Relaxed structures from a DFT study of an O vacancy holding one H in amorphous InGaZnO4 of low density (5.53 g/cm³)

They can include metastable forms and reference structures, such as a clean host or a free molecule. Learned potentials proposed many of the starting structures, and made any amorphous part.

A periodic cell (24 Ga, 1 H, 24 In, 95 O and 24 Zn atoms, charge -1), relaxed in r2SCAN:
168
Lattice="13.1285 0 0 0 13.1285 0 0 0 13.1285" pbc="T T T"
Zn 0.787 10.127 0.023
Ga 11.408 0.129 0.099
O 2.732 2.335 0.103
Zn 6.17 3.599 0.152
Zn 1.41 0.598 0.35
O 1.435 8.034 0.274
O 10.623 11.537 0.333
O 0.365 4.054 0.627
In 5.85 9.997 0.695
O 6.566 8.011 0.78
O 5.019 11.976 0.838
Ga 5.971 0.409 0.854
In 9.044 7.817 0.854
Zn 10.808 9.672 0.876
O 12.779 0.841 1.109
Zn 9.372 2.733 1.24
O 5.689 5.199 1.181
O 2.591 5.264 1.212
Zn 12.711 7.666 1.29
O 3.942 9.469 1.289
O 10.962 3.904 1.359
O 7.731 10.666 1.369
H 12.245 9.234 1.614
In 3.153 11.488 1.619
Zn 12.505 2.608 1.67
Zn 3.838 1.888 1.846
Ga 2.419 8.573 1.768
O 1.357 10.157 1.948
O 2.559 0.393 2.006
Ga 4.143 5.075 2.208
Zn 0.878 5.085 2.325
O 8.68 6.386 2.291
O 5.722 1.209 2.463
In 6.606 6.799 2.555
O 12.854 6.503 2.768
O 3.864 3.439 2.976
O 9.594 2.582 3.142
O 2.278 7.557 3.228
O 12.96 3.599 3.328
Zn 10.905 4.093 3.348
O 4.699 6.379 3.397
In 7.758 10.723 3.39
O 7.164 8.729 3.511
O 3.023 11.303 3.736
Zn 1.931 0.117 3.824
O 5.877 11.564 3.835
Zn 1.135 10.452 3.88
Ga 6.003 0.3 4.022
O 10.968 8.009 4.162
In 9.306 6.747 4.26
Ga 12.702 7.399 4.357
Ga 3.608 7.474 4.431
O 7.782 0.328 4.462
O 7.229 6.182 4.532
Ga 8.851 1.864 4.599
O 9.375 10.973 4.565
Ga 4.437 10.768 4.724
O 1.864 1.784 4.752
O 0.526 8.905 4.812
O 0.707 12.117 4.793
Ga 0.629 3.113 4.911
O 10.385 5.081 4.882
O 4.637 0.984 5.037
In 3.666 2.956 4.999
O 4.613 8.94 4.973
Zn 10.242 9.418 5.22
O 1.988 4.322 5.372
Ga 6.937 4.675 5.428
In 6.671 8.519 5.5
O 7.832 3.04 5.591
Zn 9.059 12.46 5.717
O 10.001 1.023 5.794
O 5.182 4.291 5.77
O 13.04 6.287 5.86
O 8.752 8.098 5.909
O 3.099 6.87 6.124
O 12.495 3.182 6.245
Ga 1.619 5.779 6.386
O 4.307 11.531 6.374
O 6.946 10.449 6.511
Zn 0.244 9.374 6.574
Ga 1.017 12.375 6.574
Ga 4.143 0.31 6.695
In 11.435 5.005 6.692
O 11.402 9.897 6.684
In 11.436 1.628 7.144
O 7.651 5.092 7.106
O 3.877 2.458 7.189
O 12.536 12.968 7.24
O 2.378 0.265 7.267
O 6.254 7.613 7.318
O 1.321 10.738 7.443
Ga 8.209 3.363 7.476
Ga 5.136 3.787 7.557
Zn 11.223 11.66 7.606
O 10.018 3.353 7.705
O 10.502 6.672 7.707
In 8.272 6.952 7.687
Ga 5.671 11.333 7.731
O 9.268 11.904 7.664
In 4.37 7.147 7.847
Ga 8.238 10.327 7.815
O 5.431 0.062 7.987
Zn 2.297 2.018 8.072
O 6.593 2.888 8.227
O 1.495 5.659 8.263
In 11.083 8.668 8.347
O 0.086 8.522 8.397
Zn 2.913 10.184 8.495
O 4.53 5.184 8.592
O 8.953 8.864 8.645
O 2.911 8.176 8.829
O 4.739 10.182 8.813
O 11.924 4.828 8.909
O 0.876 2.506 9.046
Ga 1.322 7.343 9.029
O 7.127 11.072 9.102
O 11.352 1.303 9.231
Zn 5.739 1.499 9.3
Zn 0.365 10.475 9.268
O 11.607 10.642 9.274
Zn 8.362 12.565 9.435
Ga 10.587 6.005 9.556
O 8.691 6.155 9.637
In 10.722 3.164 9.835
In 0.668 4.399 9.838
O 1.97 10.882 10.131
Zn 5.978 9.721 10.183
O 4.285 2.583 10.278
O 8.731 2.904 10.297
O 11.005 7.679 10.278
O 7.038 0.579 10.364
In 13.063 1.241 10.481
In 4.285 4.692 10.6
O 6.557 7.989 10.62
O 0.757 6.936 10.756
In 8.636 8.076 10.754
O 9.387 12.505 11.06
O 12.505 3.224 11.21
O 10.422 4.922 11.159
In 11.062 11.121 11.205
O 2.207 4.588 11.311
Ga 2.488 12.172 11.255
O 4.165 12.957 11.263
O 1.797 0.793 11.368
In 8.293 4.697 11.364
Zn 5.986 12.418 11.351
Ga 12.396 7.822 11.504
O 6.175 4.754 11.553
O 4.064 6.557 11.612
O 12.316 12.787 11.648
O 9.454 9.745 11.66
In 8.496 1.398 11.759
Ga 3.752 1.61 11.757
O 12.524 9.61 11.933
O 6.468 10.643 11.885
Zn 2.303 6.908 12.106
O 8.319 6.626 12.349
In 6.034 6.785 12.3
In 11.746 4.652 12.738
In 8.481 11.345 12.683
O 11.946 6.741 12.909
O 5.227 1.87 13.032
O 8.054 3.213 13.024
O 1.936 11.697 12.958
O 7.478 0.059 13.057
O 10.172 1.442 13.061
Ga 2.035 4.004 13.055

A periodic cell (24 Ga, 1 H, 24 In, 95 O and 24 Zn atoms, charge -1), relaxed in HSE06:
168
Lattice="13.1285 0 0 0 13.1285 0 0 0 13.1285" pbc="T T T"
Zn 0.793 10.131 0.022
Ga 11.399 0.12 0.098
O 2.715 2.344 0.084
Zn 6.183 3.604 0.164
Zn 1.409 0.59 0.349
O 1.459 8.047 0.269
O 10.614 11.534 0.322
O 0.359 4.049 0.615
In 5.853 9.995 0.68
In 9.063 7.802 0.847
O 6.541 8.002 0.776
Zn 10.844 9.664 0.84
Ga 5.98 0.403 0.879
O 5.032 11.973 0.862
O 12.772 0.833 1.097
Zn 9.373 2.729 1.244
O 2.591 5.23 1.236
O 5.691 5.181 1.21
O 10.963 3.901 1.347
Zn 12.748 7.645 1.284
O 3.947 9.489 1.251
O 7.725 10.662 1.362
H 12.259 9.219 1.637
In 3.162 11.494 1.613
Zn 12.499 2.603 1.657
Zn 3.854 1.892 1.833
Ga 2.438 8.598 1.756
O 1.37 10.173 1.937
O 2.571 0.392 1.997
Ga 4.147 5.059 2.225
Zn 0.867 5.055 2.325
O 8.673 6.411 2.292
O 5.746 1.195 2.484
In 6.601 6.795 2.548
O 12.884 6.501 2.777
O 3.873 3.424 2.995
O 9.588 2.585 3.15
O 2.3 7.62 3.231
O 12.954 3.573 3.331
Zn 10.908 4.073 3.356
O 4.695 6.38 3.393
In 7.748 10.687 3.375
O 7.137 8.716 3.527
O 3.042 11.29 3.724
Zn 1.928 0.121 3.811
Zn 1.14 10.439 3.867
O 5.902 11.559 3.865
Ga 6.011 0.295 4.042
O 10.947 7.988 4.157
In 9.293 6.727 4.264
Ga 12.682 7.394 4.356
Ga 3.62 7.481 4.426
O 7.779 0.349 4.492
O 7.231 6.147 4.504
Ga 8.852 1.869 4.608
O 9.347 10.956 4.557
Ga 4.446 10.765 4.728
O 1.858 1.784 4.752
O 0.486 8.91 4.803
O 0.719 12.109 4.778
Ga 0.622 3.105 4.917
O 10.396 5.086 4.883
O 4.64 0.98 5.047
In 3.661 2.943 5.006
O 4.617 8.94 4.991
Zn 10.23 9.404 5.213
O 1.978 4.303 5.39
Ga 6.926 4.672 5.431
In 6.669 8.524 5.516
O 7.84 3.051 5.594
Zn 9.054 12.458 5.701
O 10.009 1.022 5.787
O 5.18 4.274 5.778
O 13.034 6.278 5.855
O 8.735 8.072 5.904
O 3.097 6.847 6.104
O 12.486 3.181 6.248
Ga 1.609 5.771 6.379
O 4.321 11.527 6.377
O 6.937 10.427 6.541
Zn 0.222 9.385 6.564
Ga 1.004 12.371 6.557
Ga 4.144 0.297 6.694
In 11.431 5.007 6.693
O 11.376 9.883 6.692
In 11.43 1.627 7.134
O 7.655 5.102 7.098
O 2.373 0.253 7.24
O 3.87 2.455 7.193
O 12.519 12.964 7.21
O 6.241 7.59 7.311
O 1.313 10.742 7.432
Ga 8.208 3.378 7.466
Ga 5.127 3.775 7.561
Zn 11.215 11.65 7.609
O 10.011 3.356 7.71
O 10.505 6.669 7.713
In 8.271 6.953 7.691
Ga 5.671 11.338 7.746
O 9.262 11.903 7.656
In 4.361 7.105 7.813
Ga 8.241 10.331 7.827
O 5.428 0.066 7.987
Zn 2.279 1.99 8.049
O 6.598 2.901 8.225
O 1.482 5.67 8.258
O 0.082 8.525 8.383
In 11.082 8.663 8.354
Zn 2.91 10.179 8.507
O 4.522 5.171 8.599
O 8.956 8.859 8.636
O 2.923 8.167 8.779
O 11.925 4.832 8.913
O 4.727 10.245 8.863
Ga 1.326 7.358 9.009
O 0.906 2.51 9.073
O 7.134 11.076 9.105
O 11.382 1.336 9.214
Zn 0.364 10.485 9.239
Zn 5.751 1.506 9.298
O 11.606 10.638 9.283
Zn 8.355 12.567 9.443
Ga 10.588 6.009 9.559
O 8.696 6.167 9.639
In 10.726 3.175 9.824
In 0.673 4.396 9.826
O 1.956 10.891 10.132
Zn 5.981 9.735 10.196
O 4.312 2.602 10.319
O 8.756 2.905 10.325
O 11.018 7.679 10.277
O 7.043 0.594 10.37
In 13.06 1.26 10.492
In 4.295 4.7 10.61
O 6.574 8.008 10.631
O 0.781 7.005 10.745
In 8.642 8.079 10.754
O 9.381 12.511 11.066
O 12.5 3.238 11.199
O 10.422 4.925 11.158
In 11.049 11.13 11.2
O 2.2 4.614 11.307
Ga 2.486 12.179 11.251
O 4.159 12.972 11.286
O 1.781 0.785 11.361
In 8.3 4.696 11.371
Zn 5.986 12.444 11.377
Ga 12.403 7.832 11.505
O 6.186 4.77 11.561
O 4.082 6.555 11.614
O 9.436 9.767 11.623
O 12.286 12.804 11.632
In 8.5 1.396 11.766
Ga 3.756 1.618 11.775
O 6.466 10.66 11.893
O 12.479 9.611 11.985
Zn 2.317 6.941 12.073
O 8.323 6.629 12.341
In 6.049 6.798 12.284
In 11.745 4.652 12.733
In 8.48 11.344 12.682
O 11.989 6.724 12.894
O 7.457 0.053 13.039
O 8.056 3.21 13.02
Ga 2.028 4.014 13.047
O 1.946 11.698 12.952
O 10.149 1.416 13.084
O 5.204 1.873 13.091

A periodic cell (24 Ga, 24 In, 96 O and 24 Zn atoms), relaxed in r2SCAN:
168
Lattice="13.1285 0 0 0 13.1285 0 0 0 13.1285" pbc="T T T"
Ga 11.479 0.214 -0.001
O 2.968 2.348 0.096
Zn 6.209 3.636 0.191
O 7.759 0.112 0.283
Zn 1.433 0.655 0.292
O 10.87 11.611 0.381
O 0.458 3.931 0.628
O 6.345 8.05 0.726
In 8.887 8.336 0.723
In 5.7 10.004 0.681
Ga 6.061 0.452 0.819
O 5.104 12.017 0.9
O 12.827 0.867 1.071
O 2.602 5.337 1.117
Zn 12.085 10.217 1.119
O 5.685 5.223 1.185
Zn 9.476 2.736 1.265
O 7.831 10.306 1.34
O 11.035 3.938 1.416
O 10.804 8.845 1.37
O 3.73 9.623 1.366
Zn 11.72 7.276 1.64
In 3.178 11.627 1.616
Ga 2.114 8.694 1.661
Zn 12.572 2.585 1.751
Zn 3.793 1.917 1.946
O 2.489 0.451 2.026
O 0.743 10.044 1.955
Zn 0.863 5.148 2.215
Ga 4.12 5.163 2.193
O 8.746 6.92 2.2
O 5.645 1.254 2.416
In 6.609 6.864 2.493
O 12.785 6.423 2.891
O 3.77 3.532 2.97
O 2.184 7.63 3.108
O 9.713 2.512 3.158
O 13.01 3.604 3.352
Zn 10.991 4.054 3.429
O 4.666 6.48 3.368
In 7.677 10.695 3.376
O 6.908 8.771 3.558
O 2.889 11.292 3.684
Zn 1.834 0.096 3.85
O 5.798 11.584 3.803
Zn 0.996 10.442 3.881
Ga 5.982 0.328 3.975
O 7.373 5.882 4.187
In 9.314 6.755 4.219
Ga 3.51 7.573 4.333
O 11.01 7.985 4.317
O 7.776 0.281 4.365
Ga 12.745 7.391 4.457
Ga 8.879 1.796 4.564
O 9.236 10.893 4.641
Ga 4.328 10.825 4.713
O 1.857 1.761 4.76
Ga 0.624 3.093 4.947
O 10.368 5.082 4.891
O 0.6 8.877 4.922
O 0.661 12.09 4.883
O 4.632 1.002 5.01
In 3.65 2.971 4.98
O 4.465 9.011 5.039
Ga 6.965 4.588 5.301
Zn 10.193 9.389 5.3
O 1.981 4.25 5.498
O 7.832 2.95 5.554
In 6.554 8.629 5.563
O 5.211 4.267 5.713
Zn 9.007 12.423 5.737
O 9.965 0.958 5.821
O 13.035 6.255 5.932
O 8.628 8.053 5.859
O 3.053 6.86 6.028
O 12.431 3.159 6.217
Ga 1.613 5.759 6.413
O 4.282 11.587 6.38
Zn 0.226 9.428 6.641
O 6.871 10.475 6.639
Ga 4.151 0.384 6.704
In 11.403 5.005 6.711
Ga 1.012 12.405 6.65
O 11.372 9.914 6.752
O 7.679 5.103 6.959
In 11.403 1.617 7.15
O 3.906 2.439 7.163
O 2.386 0.289 7.316
O 6.194 7.615 7.324
O 12.527 12.965 7.337
Ga 8.229 3.381 7.393
Ga 5.18 3.761 7.496
O 1.295 10.788 7.588
O 10.012 3.365 7.71
O 10.482 6.704 7.734
In 8.243 6.939 7.67
In 4.297 7.052 7.747
Zn 11.199 11.665 7.708
O 9.238 11.914 7.725
Ga 5.608 11.409 7.787
Ga 8.187 10.364 7.919
O 5.479 0.135 7.975
Zn 2.319 2.077 8.069
O 6.649 2.925 8.209
O 1.554 5.684 8.29
In 11.08 8.663 8.419
O 4.542 5.139 8.526
O 0.086 8.549 8.454
Zn 2.866 10.16 8.583
O 8.926 8.875 8.673
O 2.93 8.191 8.786
O 11.91 4.836 8.911
O 0.863 2.538 9.002
Ga 1.328 7.359 9.055
O 4.615 10.533 9.079
O 11.287 1.308 9.231
O 7.086 11.122 9.21
Zn 5.878 1.54 9.309
Zn 0.295 10.482 9.328
O 11.527 10.616 9.389
Zn 8.467 12.586 9.493
Ga 10.592 6.012 9.585
O 8.684 6.133 9.63
In 0.668 4.427 9.843
In 10.676 3.163 9.854
O 4.36 2.575 10.216
Zn 5.909 9.673 10.186
O 7.108 0.555 10.434
In 13.061 1.239 10.402
O 8.702 2.912 10.387
O 11.002 7.672 10.371
O 1.859 10.752 10.408
In 4.345 4.665 10.544
O 6.541 7.985 10.551
O 0.73 6.863 10.744
In 8.618 8.047 10.724
Zn 5.937 12.255 10.995
O 9.403 12.341 11.149
O 12.52 3.207 11.169
O 10.437 4.924 11.186
Ga 2.501 12.264 11.241
O 4.191 12.965 11.21
O 2.256 4.551 11.296
O 1.801 0.851 11.371
In 8.334 4.738 11.45
In 11.085 11.018 11.386
O 4.11 6.541 11.457
O 6.216 4.748 11.562
O 12.361 12.779 11.555
Ga 3.945 1.631 11.74
Ga 12.415 7.735 11.65
In 8.451 1.448 11.88
O 6.443 10.665 11.925
Zn 2.36 6.792 12.049
O 9.327 9.545 12.021
O 12.56 9.554 11.994
In 6.025 6.785 12.245
Zn 1.314 9.991 12.323
O 8.294 6.738 12.391
In 11.804 4.513 12.726
O 5.513 1.839 12.827
In 8.441 11.37 12.759
O 10.289 1.575 12.931
Ga 2.122 3.963 13.04
O 12.116 6.561 12.997
O 2.015 11.712 12.964
O 8.11 3.277 13.126
O 1.677 8.234 13.065

A periodic cell (24 Ga, 1 H, 24 In, 95 O and 24 Zn atoms, charge +1), relaxed in r2SCAN:
168
Lattice="13.1285 0 0 0 13.1285 0 0 0 13.1285" pbc="T T T"
Ga 11.759 0.531 0.014
O 1.787 11.822 0.016
O 2.852 2.342 0.083
Zn 6.172 3.563 0.105
O 1.281 7.609 0.239
O 7.777 0.071 0.267
Zn 1.605 0.731 0.327
Zn 0.255 10.629 0.333
In 5.565 9.888 0.574
O 11.519 11.815 0.574
O 0.465 4.176 0.686
O 2.977 5.405 0.737
In 10.009 6.335 0.695
O 6.11 7.976 0.725
Ga 6.064 0.366 0.802
O 3.49 9.569 1.028
O 13.056 1.285 1.051
O 5.894 5.235 1.084
O 5.205 11.875 1.066
Zn 9.271 2.811 1.315
O 10.532 4.424 1.34
Zn 0.336 6.097 1.254
Zn 9.553 9.214 1.297
O 7.935 10.372 1.363
H 11.075 11.528 1.387
In 3.218 11.57 1.646
Ga 2.032 8.567 1.66
Zn 3.974 1.962 1.816
Ga 4.275 5.231 2.039
O 0.576 9.786 2.049
O 2.715 0.426 2.055
O 8.95 7.347 2.149
Zn 0.388 2.723 2.203
Zn 11.757 8.699 2.25
O 5.771 1.22 2.401
In 6.737 7.001 2.441
O 12.621 6.982 2.674
O 3.938 3.603 2.838
O 9.658 2.509 3.119
O 2.244 7.62 3.181
O 4.793 6.509 3.284
Zn 10.832 4.073 3.419
In 7.645 10.751 3.388
O 12.735 3.888 3.452
O 2.937 10.967 3.623
O 7.028 8.766 3.654
Zn 1.793 0.28 3.763
O 1.636 2.185 3.938
O 7.618 5.781 3.908
O 5.775 11.553 3.899
Ga 5.944 0.297 3.967
Zn 1.063 10.377 3.952
In 9.396 6.899 4.265
Ga 3.622 7.519 4.326
O 11.081 8.198 4.288
O 7.734 0.248 4.407
Ga 12.833 7.387 4.449
Ga 8.83 1.756 4.53
O 9.225 10.908 4.666
O 0.732 12.17 4.675
In 3.707 3.035 4.818
Ga 4.314 10.752 4.782
O 4.532 1.013 4.9
Ga 0.51 3.31 4.916
O 10.397 5.207 4.915
O 0.61 8.869 5.044
O 4.546 8.939 5.148
Ga 7.058 4.668 5.174
Zn 10.224 9.486 5.433
O 7.868 3.001 5.486
O 5.3 4.323 5.593
In 6.64 8.684 5.667
O 9.931 0.954 5.783
O 13.127 6.108 5.796
Zn 8.998 12.403 5.809
O 1.998 3.977 5.871
O 8.701 8.064 5.949
O 3.159 6.696 5.975
O 12.441 3.165 6.279
O 4.296 11.631 6.395
Ga 1.68 5.714 6.457
Ga 1.023 12.38 6.494
Ga 4.133 0.462 6.665
O 2.264 0.582 6.747
In 11.404 5.017 6.748
O 6.96 10.52 6.724
Zn 0.268 9.46 6.784
O 7.757 5.181 6.855
O 11.397 9.892 6.894
O 3.991 2.466 7.037
In 11.409 1.561 7.066
O 12.526 12.919 7.17
Ga 8.265 3.434 7.305
Ga 5.241 3.787 7.377
O 6.272 7.668 7.445
O 1.472 10.832 7.357
Zn 2.13 2.395 7.512
O 10.038 3.368 7.679
In 4.344 7.062 7.719
O 10.577 6.707 7.846
In 8.323 6.945 7.782
Ga 5.63 11.437 7.77
O 9.305 11.925 7.809
Zn 11.307 11.653 7.86
O 5.414 0.158 8.004
Ga 8.26 10.366 8.044
O 6.702 2.978 8.16
O 1.56 5.734 8.314
O 4.568 5.12 8.448
Zn 2.878 10.263 8.549
O 0.15 8.608 8.626
In 11.129 8.661 8.577
O 2.983 8.245 8.698
O 8.971 8.864 8.818
O 0.979 2.557 8.91
O 11.954 4.79 8.967
O 11.395 1.231 9.146
Ga 1.431 7.393 9.144
O 4.696 10.544 9.107
Zn 5.939 1.601 9.301
O 7.141 11.133 9.302
O 11.547 10.628 9.531
Zn 8.486 12.652 9.507
Ga 10.701 5.97 9.733
O 8.785 6.081 9.704
In 10.762 3.079 9.778
In 0.726 4.396 9.84
Zn 0.272 10.177 9.955
Zn 5.947 9.499 10.116
In 0.105 1.157 10.228
O 1.961 10.878 10.223
O 4.44 2.518 10.264
O 8.794 2.721 10.313
O 7.063 0.508 10.45
In 4.334 4.624 10.464
O 11.069 7.633 10.546
Zn 5.757 12.154 10.678
O 0.837 6.858 10.815
O 6.758 7.967 10.751
In 8.812 8.013 10.984
O 12.63 3.028 11.127
O 2.298 4.461 11.229
O 1.881 0.786 11.31
In 8.318 4.567 11.264
O 10.487 4.725 11.259
O 4.173 6.576 11.294
O 9.394 12.421 11.264
Ga 2.45 12.123 11.394
O 6.223 4.665 11.47
In 11.052 11.093 11.495
O 4.166 12.814 11.492
O 12.351 12.871 11.572
Ga 3.847 1.547 11.701
In 8.533 1.346 11.874
Ga 12.649 7.728 11.862
O 12.701 9.622 11.906
O 6.272 10.617 11.854
Zn 2.544 6.752 12.196
O 9.491 9.672 12.188
In 6.043 6.648 12.283
O 8.436 6.441 12.449
In 8.126 11.29 12.577
In 11.717 3.839 12.806
O 5.336 1.793 12.964
O 10.482 1.839 12.981
O 8.06 3.146 13.022
Ga 2.136 4.013 13.015
O 11.925 6.475 13.012

A periodic cell (24 Ga, 1 H, 24 In, 95 O and 24 Zn atoms, charge +1), relaxed in HSE06:
168
Lattice="13.1285 0 0 0 13.1285 0 0 0 13.1285" pbc="T T T"
Ga 11.754 0.529 0.019
O 1.795 11.822 0.012
O 2.824 2.344 0.068
Zn 6.187 3.565 0.099
O 7.762 0.069 0.241
O 1.295 7.602 0.249
Zn 1.602 0.723 0.332
Zn 0.254 10.635 0.328
In 5.544 9.878 0.541
O 11.511 11.817 0.571
O 0.446 4.179 0.67
O 2.975 5.378 0.747
In 10.002 6.335 0.7
O 6.117 7.981 0.734
Ga 6.064 0.352 0.812
O 3.488 9.58 0.99
O 13.051 1.272 1.057
O 5.895 5.238 1.086
O 5.209 11.857 1.062
Zn 0.327 6.11 1.245
Zn 9.285 2.807 1.306
O 10.532 4.429 1.318
Zn 9.565 9.217 1.298
O 7.961 10.384 1.365
H 11.074 11.527 1.38
Ga 2.046 8.573 1.65
In 3.226 11.569 1.636
Zn 3.989 1.954 1.805
O 2.725 0.416 2.048
Ga 4.279 5.215 2.038
O 0.596 9.791 2.035
Zn 0.376 2.726 2.195
O 8.945 7.321 2.158
Zn 11.787 8.694 2.246
O 5.784 1.191 2.413
In 6.732 6.998 2.449
O 12.645 6.982 2.693
O 3.957 3.588 2.847
O 9.636 2.522 3.122
O 2.278 7.666 3.183
O 4.793 6.496 3.28
Zn 10.823 4.069 3.428
In 7.644 10.713 3.38
O 12.719 3.865 3.459
O 2.969 10.946 3.599
O 7.025 8.75 3.669
Zn 1.792 0.288 3.754
O 1.632 2.188 3.941
O 7.603 5.793 3.928
Zn 1.092 10.358 3.946
O 5.807 11.55 3.907
Ga 5.955 0.294 3.984
In 9.386 6.893 4.271
Ga 3.64 7.516 4.328
O 11.066 8.179 4.294
O 7.728 0.283 4.455
Ga 8.832 1.774 4.545
Ga 12.814 7.385 4.465
O 9.208 10.908 4.658
O 0.767 12.155 4.673
In 3.714 3.033 4.821
Ga 4.335 10.746 4.768
O 4.541 1.02 4.907
Ga 0.511 3.31 4.915
O 10.398 5.216 4.922
O 0.586 8.869 5.047
O 4.564 8.936 5.143
Ga 7.053 4.676 5.19
Zn 10.221 9.486 5.42
O 7.881 3.024 5.497
O 5.3 4.315 5.602
In 6.642 8.676 5.68
O 9.949 0.964 5.775
O 13.125 6.103 5.802
Zn 8.994 12.416 5.796
O 2.001 3.982 5.856
O 3.161 6.695 5.978
O 8.692 8.053 5.951
O 12.448 3.168 6.285
O 4.309 11.634 6.373
Ga 1.68 5.711 6.453
Ga 1.022 12.375 6.492
Ga 4.131 0.457 6.661
In 11.402 5.017 6.748
O 6.948 10.499 6.741
O 2.267 0.57 6.753
Zn 0.259 9.469 6.786
O 7.75 5.189 6.868
O 11.382 9.881 6.899
O 3.99 2.466 7.036
In 11.421 1.56 7.052
O 12.511 12.911 7.136
Ga 8.264 3.449 7.311
Ga 5.234 3.788 7.384
O 6.263 7.646 7.437
O 1.467 10.834 7.363
Zn 2.131 2.376 7.515
O 10.035 3.378 7.681
In 4.341 7.051 7.717
O 10.578 6.703 7.849
In 8.324 6.947 7.783
Ga 5.617 11.429 7.763
O 9.294 11.922 7.803
Zn 11.3 11.646 7.853
O 5.396 0.147 8.01
Ga 8.256 10.368 8.047
O 6.699 2.981 8.154
O 1.543 5.733 8.309
O 4.562 5.118 8.459
O 0.14 8.605 8.625
In 11.122 8.66 8.575
Zn 2.869 10.245 8.566
O 2.979 8.22 8.693
O 8.967 8.863 8.81
O 1.01 2.554 8.936
O 11.957 4.793 8.969
O 11.43 1.263 9.125
Ga 1.418 7.389 9.137
O 4.699 10.528 9.094
Zn 5.928 1.605 9.294
O 7.14 11.132 9.305
O 11.542 10.627 9.53
Zn 8.476 12.645 9.511
Ga 10.697 5.973 9.724
O 8.785 6.087 9.703
In 10.767 3.088 9.762
In 0.729 4.388 9.828
Zn 0.265 10.166 9.962
Zn 5.965 9.513 10.124
In 0.101 1.175 10.246
O 1.955 10.876 10.231
O 4.451 2.537 10.299
O 8.818 2.726 10.327
O 7.062 0.522 10.447
In 4.344 4.636 10.476
O 11.062 7.634 10.534
Zn 5.758 12.171 10.683
O 0.835 6.891 10.817
O 6.769 7.982 10.782
In 8.816 8.009 10.983
O 12.624 3.04 11.123
O 2.288 4.49 11.225
O 10.49 4.728 11.247
O 1.869 0.776 11.303
In 8.329 4.568 11.263
O 4.192 6.564 11.323
O 9.386 12.424 11.267
Ga 2.446 12.127 11.389
O 6.24 4.679 11.472
In 11.042 11.101 11.481
O 4.157 12.828 11.484
O 12.328 12.884 11.568
Ga 3.839 1.552 11.714
Ga 12.63 7.737 11.849
In 8.536 1.345 11.868
O 12.687 9.627 11.903
O 6.276 10.634 11.859
Zn 2.538 6.741 12.188
O 9.483 9.688 12.152
In 6.058 6.651 12.293
O 8.454 6.439 12.442
In 8.129 11.288 12.582
In 11.705 3.846 12.791
O 5.3 1.794 13.017
O 10.483 1.837 12.984
O 8.063 3.134 13.01
Ga 2.12 4.015 13.005
O 11.907 6.508 13.017
